Relaxed structures from a DFT study of these cases:
- solid Ru(C14H15)(C5Me5) (C14H15 has SMILES Cc1c2c(c(C)[c-]3cccc13)CCC2); molecular crystal, 2 formula units per primitive cell
- gaseous Ru(C14H15)(C5Me5) (C14H15 has SMILES Cc1c2c(c(C)[c-]3cccc13)CCC2); 2 formula units per primitive cell

They can include metastable forms, forms that only their symmetry keeps from distorting, and reference structures, such as a clean host or a free molecule. Many lattices were held, and may come from another functional.

The crystal (RuC24H30), relaxed in rev-vdW-DF2 with the lattice free:
{"group": "P-1", "cell": {"a": 8.56, "b": 9.889, "c": 11.388, "alpha": 82.36, "beta": 83.77, "gamma": 87.86}, "sites": [["C", "2i", 0.0016, 0.895, 0.6565], ["C", "2i", 0.0124, 0.0181, 0.25], ["C", "2i", 0.0364, 0.3874, 0.1068], ["C", "2i", 0.0411, 0.575, 0.309], ["C", "2i", 0.0899, 0.3039, 0.016], ["C", "2i", 0.1203, 0.0322, 0.8069], ["C", "2i", 0.1505, 0.8356, 0.6005], ["C", "2i", 0.1541, 0.1227, 0.3754], ["C", "2i", 0.1717, 0.428, 0.1574], ["C", "2i", 0.1771, 0.981, 0.2254], ["C", "2i", 0.1855, 0.5127, 0.2486], ["C", "2i", 0.1982, 0.2054, 0.467], ["C", "2i", 0.2438, 0.8893, 0.1372], ["C", "2i", 0.2574, 0.285, 0.0137], ["C", "2i", 0.2646, 0.045, 0.3035], ["C", "2i", 0.3098, 0.3632, 0.1001], ["C", "2i", 0.3355, 0.531, 0.2759], ["C", "2i", 0.3823, 0.4916, 0.7317], ["C", "2i", 0.386, 0.6154, 0.3662], ["C", "2i", 0.3978, 0.6911, 0.9231], ["C", "2i", 0.4372, 0.0308, 0.3142], ["C", "2i", 0.4378, 0.3631, 0.6742], ["C", "2i", 0.4632, 0.381, 0.1345], ["C", "2i", 0.4719, 0.4666, 0.2194], ["H", "2i", 0.0151, 0.2629, 0.9584], ["H", "2i", 0.0272, 0.5031, 0.6297], ["H", "2i", 0.0387, 0.3789, 0.7559], ["H", "2i", 0.0707, 0.6545, 0.3614], ["H", "2i", 0.0838, 0.0483, 0.8998], ["H", "2i", 0.0844, 0.5788, 0.872], ["H", "2i", 0.1072, 0.2832, 0.4863], ["H", "2i", 0.1313, 0.7337, 0.5764], ["H", "2i", 0.1635, 0.1307, 0.7588], ["H", "2i", 0.1781, 0.9006, 0.0584], ["H", "2i", 0.1959, 0.9004, 0.5181], ["H", "2i", 0.2153, 0.1406, 0.5518], ["H", "2i", 0.2202, 0.9588, 0.8074], ["H", "2i", 0.2415, 0.7805, 0.1752], ["H", "2i", 0.2427, 0.8244, 0.6617], ["H", "2i", 0.2829, 0.471, 0.801], ["H", "2i", 0.2946, 0.6927, 0.8731], ["H", "2i", 0.3087, 0.259, 0.4356], ["H", "2i", 0.3189, 0.7124, 0.3704], ["H", "2i", 0.3323, 0.2266, 0.9542], ["H", "2i", 0.3425, 0.5729, 0.6639], ["H", "2i", 0.364, 0.6427, 0.0151], ["H", "2i", 0.3671, 0.9137, 0.1055], ["H", "2i", 0.3697, 0.3454, 0.6014], ["H", "2i", 0.3697, 0.5577, 0.4569], ["H", "2i", 0.4252, 0.2727, 0.7426], ["H", "2i", 0.4266, 0.7978, 0.9287], ["H", "2i", 0.463, 0.9556, 0.3913], ["H", "2i", 0.4864, 0.1289, 0.3266], ["H", "2i", 0.4985, 0.0035, 0.766], ["Ru", "2i", 0.1463, 0.2004, 0.1895]]}

A free molecule (24 C, 30 H and 1 Ru atoms), relaxed in rev-vdW-DF2:
55
pbc="F F F"
H 1.085 -2.871 1.527
H 2.094 -2.22 2.843
H 2.848 -2.877 1.368
H 1.666 3.832 -0.237
H 0.627 3.042 -1.449
H 2.379 3.104 -1.699
H -1.643 2.674 -0.231
H -0.982 1.836 1.188
H -2.737 2.119 1.058
H -3.655 1.649 -2.651
H -2.288 1.068 -3.63
H -2.026 2.318 -2.398
H -0.838 -0.284 2.25
H -1.29 -1.993 2.087
H -2.531 -0.784 2.49
H -3.896 -1.872 -3.167
H -2.357 -2.764 -3.189
H -2.473 -1.177 -3.977
H -1.593 -3.548 0.511
H -1.936 -3.808 -1.211
H -3.274 -3.537 -0.07
H 3.098 -0.281 3.665
H 1.467 0.392 3.835
H 1.271 3.034 2.492
H 2.82 3.48 1.753
H 4.042 1.868 3.08
H 2.822 2.382 4.269
H 0.989 -1.703 -3.501
H 1.408 -2.937 -1.13
H 1.112 0.972 -3.115
C 2.11 0.251 1.772
C 2.014 1.532 1.121
C 1.929 -0.938 1.103
C 1.734 1.665 -0.22
C 1.996 -2.289 1.752
C 1.598 2.981 -0.927
C -1.829 1.859 0.484
C -2.58 1.394 -2.621
C -1.624 -0.965 1.886
C -2.798 -1.76 -3.103
C -2.241 -3.236 -0.322
C 2.402 0.46 3.244
C 2.241 2.628 2.141
C 2.96 1.896 3.292
C 1.173 -1.206 -2.551
C 1.392 -1.861 -1.293
C 1.235 0.212 -2.346
C 1.657 -0.845 -0.302
C 1.559 0.449 -0.959
C -1.987 0.545 -0.213
C -2.306 0.331 -1.603
C -1.891 -0.75 0.43
C -2.399 -1.095 -1.823
C -2.152 -1.762 -0.564
Ru -0.402 -0.609 -1.138

A free molecule (24 C, 30 H and 1 Ru atoms), relaxed in rev-vdW-DF2:
55
pbc="F F F"
H 1.552 2.725 1.452
H 2.809 1.934 2.435
H 1.315 2.537 3.196
H -0.387 -3.968 1.29
H -1.579 -3.056 0.33
H -1.834 -3.277 2.068
H 1.452 -1.573 -1.212
H 2.284 -0.038 -0.914
H 2.241 -0.717 -2.562
H -0.924 -2.156 -3.554
H -2.173 -2.164 -2.288
H -0.482 -2.515 -1.87
H 2.073 2.202 -0.956
H 0.907 3.523 -1.185
H 1.799 2.872 -2.579
H -3.688 -0.482 -2.532
H -3.342 0.507 -3.969
H -3.903 1.279 -2.467
H -1.271 3.982 -1.666
H -2.834 3.253 -2.085
H -1.655 3.621 -3.365
H 3.549 -0.115 3.258
H 3.767 -0.633 1.576
H 2.373 -3.207 1.076
H 1.564 -3.78 2.547
H 2.88 -2.329 3.967
H 4.103 -2.755 2.747
H -3.486 1.693 1.004
H -1.105 2.817 1.632
H -3.168 -0.992 0.893
C 1.686 -0.5 2.152
C 1.01 -1.748 1.909
C 1.054 0.718 2.058
C -0.32 -1.818 1.566
C 1.724 2.04 2.299
C -1.058 -3.099 1.302
C 1.653 -0.578 -1.636
C -1.129 -1.889 -2.501
C 1.3 2.598 -1.631
C -3.265 0.476 -2.866
C -1.761 3.253 -2.328
C 3.139 -0.774 2.478
C 1.995 -2.887 2.068
C 3.133 -2.258 2.896
C -2.556 1.156 1.177
C -1.293 1.752 1.508
C -2.387 -0.268 1.116
C -0.339 0.689 1.716
C -1.022 -0.571 1.472
C 0.381 0.163 -1.905
C -0.885 -0.433 -2.259
C 0.214 1.596 -1.866
C -1.846 0.633 -2.419
C -1.166 1.889 -2.175
Ru -1.098 0.671 -0.394

A free molecule (24 C, 30 H and 1 Ru atoms), relaxed in rev-vdW-DF2:
55
pbc="F F F"
H 0.184 3.306 -0.859
H -0.618 4.097 0.521
H -1.489 3.861 -1.015
H -2.644 -2.097 2.477
H -1.787 -2.735 1.052
H -3.491 -2.274 0.919
H 0.733 -2.681 1.593
H 0.688 -0.984 2.115
H 2.215 -1.899 2.19
H 2.285 -4.171 -0.92
H 0.93 -3.861 -2.03
H 0.649 -3.892 -0.278
H 1.382 1.208 1.516
H 2.23 2.145 0.268
H 3.154 1.09 1.364
H 3.34 -2.098 -3.626
H 2.141 -0.925 -4.218
H 1.63 -2.565 -3.768
H 2.558 2.163 -1.939
H 2.519 1.172 -3.411
H 3.974 1.183 -2.387
H -1.848 3.695 2.457
H -0.472 2.743 3.044
H -1.353 0.037 3.899
H -3.102 -0.154 3.674
H -3.455 2.234 3.52
H -2.154 2.193 4.734
H -1.365 -0.73 -3.707
H -0.805 1.773 -2.844
H -2.102 -2.231 -1.579
C -1.565 1.756 1.456
C -1.992 0.445 1.87
C -1.248 2.057 0.151
C -2.116 -0.608 0.993
C -0.772 3.401 -0.314
C -2.533 -1.994 1.39
C 1.299 -1.738 1.593
C 1.361 -3.58 -1.058
C 2.212 1.178 0.792
C 2.303 -1.739 -3.496
C 2.868 1.199 -2.368
C -1.511 2.668 2.664
C -2.234 0.448 3.366
C -2.404 1.946 3.692
C -1.423 -0.386 -2.676
C -1.122 0.94 -2.219
C -1.811 -1.183 -1.548
C -1.386 0.993 -0.8
C -1.816 -0.332 -0.382
C 1.63 -1.298 0.203
C 1.643 -2.113 -0.987
C 2.051 0.039 -0.165
C 2.065 -1.279 -2.092
C 2.326 0.048 -1.58
Ru 0.243 -0.472 -1.243
